Relaxed structures from a DFT study of CF4 adsorbed on Si(110), with one H on each top Si atom

They can include metastable forms and reference structures, such as a clean host or a free molecule. Learned potentials proposed many of the starting structures, and made any amorphous part.

A slab (CF4H24Si60), relaxed in r2SCAN+rVV10 with the first 24 atoms held:
89
Lattice="11.531 0 0 0 10.8715 0 0 0 27" pbc="T T F"
H 0 0.874 5
H 3.844 0.874 5
H 7.687 0.874 5
H 1.922 3.203 5
H 5.766 3.203 5
H 9.609 3.203 5
H 0 6.309 5
H 3.844 6.309 5
H 7.687 6.309 5
H 1.922 8.639 5
H 5.766 8.639 5
H 9.609 8.639 5
Si 0 0 6.214
Si 3.844 0 6.214
Si 7.687 0 6.214
Si 1.922 4.077 6.214
Si 5.766 4.077 6.214
Si 9.609 4.077 6.214
Si 0 5.436 6.214
Si 3.844 5.436 6.214
Si 7.687 5.436 6.214
Si 1.922 9.513 6.214
Si 5.766 9.513 6.214
Si 9.609 9.513 6.214
Si 0 1.359 8.129
Si 3.844 1.359 8.129
Si 7.688 1.359 8.129
Si 1.922 2.718 8.129
Si 5.766 2.717 8.129
Si 9.61 2.717 8.129
Si 0 6.795 8.129
Si 3.844 6.795 8.129
Si 7.688 6.796 8.126
Si 1.922 8.154 8.129
Si 5.766 8.154 8.129
Si 9.61 8.154 8.129
Si 0 0.001 10.048
Si 3.844 0.001 10.049
Si 7.687 0.001 10.049
Si 1.922 4.076 10.048
Si 5.766 4.076 10.047
Si 9.61 4.076 10.048
Si 0 5.435 10.048
Si 3.844 5.435 10.047
Si 7.688 5.434 10.041
Si 1.922 9.513 10.049
Si 5.766 9.514 10.048
Si 9.61 9.514 10.048
Si 0 1.359 11.969
Si 3.845 1.36 11.97
Si 7.687 1.36 11.97
Si 1.922 2.718 11.969
Si 5.766 2.721 11.97
Si 9.609 2.719 11.969
Si 0 6.794 11.968
Si 3.844 6.793 11.967
Si 7.688 6.794 11.957
Si 1.923 8.153 11.967
Si 5.766 8.152 11.966
Si 9.61 8.153 11.966
Si 1.922 4.085 13.879
Si 5.767 4.09 13.882
Si 9.609 4.087 13.88
Si 0 5.428 13.879
Si 3.843 5.429 13.88
Si 7.69 5.432 13.867
Si 1.922 9.52 13.878
Si 5.767 9.517 13.879
Si 9.608 9.518 13.878
Si -0.001 10.861 13.878
Si 3.846 10.861 13.879
Si 7.687 10.862 13.879
H 3.846 0.862 15.093
H 7.687 0.863 15.093
H 11.53 0.863 15.092
H 1.923 3.212 15.092
H 5.773 3.211 15.091
H 9.603 3.214 15.094
H 0 6.302 15.092
H 3.836 6.309 15.088
H 7.698 6.333 15.058
H 1.922 8.646 15.091
H 5.768 8.641 15.092
H 9.608 8.644 15.091
F 5.795 5.55 17.161
F 7.681 4.5 17.295
C 6.924 5.437 17.845
F 7.568 6.593 17.829
F 6.648 5.102 19.095

A slab (CF4H24Si60), relaxed in r2SCAN+rVV10 with the first 24 atoms held:
89
Lattice="11.531 0 0 0 10.8715 0 0 0 27" pbc="T T F"
H 0 0.874 5
H 3.844 0.874 5
H 7.687 0.874 5
H 1.922 3.203 5
H 5.766 3.203 5
H 9.609 3.203 5
H 0 6.309 5
H 3.844 6.309 5
H 7.687 6.309 5
H 1.922 8.639 5
H 5.766 8.639 5
H 9.609 8.639 5
Si 0 0 6.214
Si 3.844 0 6.214
Si 7.687 0 6.214
Si 1.922 4.077 6.214
Si 5.766 4.077 6.214
Si 9.609 4.077 6.214
Si 0 5.436 6.214
Si 3.844 5.436 6.214
Si 7.687 5.436 6.214
Si 1.922 9.513 6.214
Si 5.766 9.513 6.214
Si 9.609 9.513 6.214
Si 0 1.36 8.128
Si 3.844 1.359 8.129
Si 7.687 1.359 8.129
Si 1.922 2.718 8.129
Si 5.766 2.718 8.129
Si 9.609 2.718 8.129
Si 0 6.795 8.129
Si 3.844 6.795 8.129
Si 7.687 6.795 8.129
Si 1.922 8.153 8.128
Si 5.766 8.154 8.129
Si 9.609 8.153 8.128
Si 0 0 10.045
Si 3.844 0.001 10.048
Si 7.687 0.001 10.048
Si 1.922 4.076 10.048
Si 5.766 4.077 10.048
Si 9.609 4.076 10.048
Si 0 5.435 10.048
Si 3.844 5.435 10.048
Si 7.688 5.435 10.048
Si 1.922 9.513 10.045
Si 5.766 9.513 10.048
Si 9.609 9.513 10.045
Si 0 1.355 11.966
Si 3.844 1.359 11.969
Si 7.688 1.359 11.969
Si 1.921 2.717 11.969
Si 5.766 2.718 11.968
Si 9.61 2.717 11.969
Si 0 6.795 11.966
Si 3.844 6.795 11.967
Si 7.688 6.795 11.967
Si 1.922 8.155 11.964
Si 5.766 8.154 11.968
Si 9.609 8.155 11.964
Si 1.921 4.086 13.879
Si 5.766 4.086 13.878
Si 9.611 4.086 13.879
Si 0 5.43 13.879
Si 3.843 5.428 13.878
Si 7.688 5.428 13.878
Si 1.924 9.518 13.876
Si 5.766 9.521 13.88
Si 9.608 9.518 13.876
Si 0 10.86 13.878
Si 3.843 10.863 13.88
Si 7.688 10.863 13.88
H 0 0.873 15.082
H 3.841 0.864 15.094
H 7.691 0.864 15.094
H 1.92 3.213 15.093
H 5.766 3.213 15.092
H 9.611 3.213 15.093
H 0 6.306 15.091
H 3.842 6.302 15.092
H 7.689 6.301 15.092
H 1.931 8.632 15.079
H 5.766 8.646 15.092
H 9.601 8.632 15.079
F 11.521 8.395 17.236
F 1.084 10.249 17.439
F 10.453 10.264 17.44
C 11.53 9.588 17.81
F 11.529 9.445 19.126

A slab (CF4H24Si60), relaxed in r2SCAN+rVV10 with the first 24 atoms held:
89
Lattice="11.531 0 0 0 10.8715 0 0 0 27" pbc="T T F"
H 0 0.874 5
H 3.844 0.874 5
H 7.687 0.874 5
H 1.922 3.203 5
H 5.766 3.203 5
H 9.609 3.203 5
H 0 6.309 5
H 3.844 6.309 5
H 7.687 6.309 5
H 1.922 8.639 5
H 5.766 8.639 5
H 9.609 8.639 5
Si 0 0 6.214
Si 3.844 0 6.214
Si 7.687 0 6.214
Si 1.922 4.077 6.214
Si 5.766 4.077 6.214
Si 9.609 4.077 6.214
Si 0 5.436 6.214
Si 3.844 5.436 6.214
Si 7.687 5.436 6.214
Si 1.922 9.513 6.214
Si 5.766 9.513 6.214
Si 9.609 9.513 6.214
Si 0 1.358 8.129
Si 3.843 1.359 8.129
Si 7.687 1.358 8.129
Si 1.922 2.717 8.128
Si 5.765 2.717 8.126
Si 9.609 2.717 8.129
Si 0 6.795 8.129
Si 3.843 6.795 8.129
Si 7.688 6.795 8.129
Si 1.922 8.153 8.129
Si 5.765 8.153 8.129
Si 9.609 8.153 8.128
Si 1.921 4.077 10.046
Si 5.765 4.078 10.04
Si 9.609 4.077 10.048
Si 0 5.436 10.048
Si 3.843 5.436 10.049
Si 7.687 5.437 10.048
Si 1.922 9.51 10.049
Si 5.765 9.511 10.05
Si 9.609 9.511 10.048
Si 0 10.87 10.048
Si 3.843 10.87 10.048
Si 7.687 10.869 10.048
Si -0.001 1.358 11.967
Si 3.843 1.359 11.966
Si 7.687 1.358 11.966
Si 1.921 2.718 11.964
Si 5.766 2.717 11.954
Si 9.609 2.718 11.967
Si 0 6.795 11.969
Si 3.844 6.788 11.976
Si 7.687 6.794 11.97
Si 1.923 8.152 11.971
Si 5.764 8.152 11.971
Si 9.608 8.154 11.969
Si 1.917 4.079 13.879
Si 5.769 4.076 13.864
Si 9.608 4.084 13.879
Si -0.001 5.426 13.879
Si 3.844 5.415 13.887
Si 7.686 5.424 13.879
Si 1.923 9.523 13.88
Si 5.764 9.523 13.88
Si 9.608 9.523 13.879
Si 0 10.864 13.879
Si 3.844 10.868 13.88
Si 7.686 10.866 13.879
H -0.001 0.866 15.092
H 3.845 0.872 15.093
H 7.685 0.869 15.092
H 1.903 3.196 15.084
H 5.786 3.17 15.051
H 9.608 3.209 15.092
H 0 6.299 15.092
H 3.851 6.286 15.102
H 7.678 6.295 15.095
H 5.764 8.65 15.095
H 9.607 8.649 15.092
H 1.924 8.65 15.094
F 3.817 3.497 17.141
F 5.624 4.625 17.515
F 5.641 2.467 17.68
C 4.92 3.56 17.872
F 4.596 3.655 19.151
